Relaxed structures: CaFI on TiNBr

In the stack, the two sheets are strained by up to about 3% to share a cell.

The stack (Br18Ca16F16I16N18Ti18), relaxed in r2SCAN+rVV10:
102
Lattice="8.7234 0 0 1.7289 14.0719 0 0 0 29.0377" pbc="T T F"
Br 6.88 0.781 7.04
Br 3.195 2.345 7.039
Br 8.234 3.908 7.039
Br 4.548 5.472 7.038
Br 0.864 7.035 7.039
Br 5.903 8.599 7.038
Br 2.218 10.163 7.039
Br 7.257 11.726 7.039
Br 3.572 13.289 7.04
Ti 2.519 0.781 9.018
Ti 7.558 2.344 9.017
Ti 3.872 3.909 9.016
Ti 8.912 5.474 9.017
Ti 5.226 7.036 9.017
Ti 1.54 8.597 9.017
Ti 6.579 10.162 9.017
Ti 2.895 11.727 9.017
Ti 7.932 13.29 9.017
N 0.677 1.563 9.397
N 5.714 3.126 9.39
N 2.03 4.691 9.399
N 7.07 6.257 9.396
N 3.382 7.815 9.395
N 8.421 9.378 9.398
N 4.738 10.946 9.394
N 9.775 12.508 9.395
N 6.09 14.07 9.399
N 6.88 0.781 10.088
N 3.196 2.345 10.088
N 8.235 3.909 10.087
N 4.55 5.472 10.087
N 0.864 7.035 10.091
N 5.902 8.599 10.088
N 2.217 10.162 10.085
N 7.256 11.726 10.089
N 3.571 13.29 10.089
Ti -0.001 -0.001 10.467
Ti 5.038 1.564 10.466
Ti 1.354 3.127 10.469
Ti 6.392 4.691 10.462
Ti 2.707 6.254 10.47
Ti 7.745 7.818 10.472
Ti 4.059 9.38 10.464
Ti 9.099 10.944 10.466
Ti 5.414 12.507 10.47
Br 0.665 1.567 12.448
Br 5.718 3.131 12.43
Br 3.382 7.823 12.446
Br 4.728 10.938 12.44
Br 9.785 12.5 12.441
Br 4.363 0 12.458
Br 2.037 4.688 12.452
Br 7.066 6.248 12.453
Br 8.423 9.386 12.452
I 9.021 4.565 16.14
I 3.794 6.317 16.146
I 7.276 8.087 16.15
I 2.046 9.847 16.129
I 2.06 1.047 16.15
I 5.538 2.803 16.183
I 5.54 11.609 16.164
I 9.014 13.372 16.159
Ca 4.671 0.171 17.835
Ca 8.161 1.93 17.832
Ca 2.921 3.689 17.831
Ca 6.411 5.448 17.831
Ca 1.174 7.207 17.825
Ca 4.661 8.966 17.828
Ca 8.151 10.725 17.829
Ca 2.913 12.484 17.828
F 0.312 0.171 19.116
F 6.417 1.05 19.126
F 3.795 1.93 19.12
F 1.18 2.81 19.12
F 7.288 3.69 19.118
F 4.666 4.57 19.123
F 2.049 5.449 19.114
F 8.156 6.328 19.119
F 5.536 7.207 19.115
F 2.919 8.087 19.116
F 9.026 8.966 19.113
F 6.407 9.844 19.121
F 3.787 10.724 19.114
F 9.895 11.603 19.119
F 7.277 12.483 19.119
F 4.656 13.363 19.123
Ca 2.053 1.05 20.409
Ca 5.541 2.809 20.407
Ca 9.029 4.568 20.409
Ca 3.792 6.327 20.408
Ca 7.28 8.086 20.408
Ca 2.044 9.845 20.409
Ca 5.531 11.604 20.408
Ca 9.019 13.363 20.408
I 4.671 0.17 22.085
I 8.159 1.93 22.085
I 2.923 3.689 22.085
I 6.41 5.448 22.085
I 1.174 7.207 22.084
I 4.661 8.965 22.084
I 8.149 10.724 22.084
I 2.913 12.483 22.085
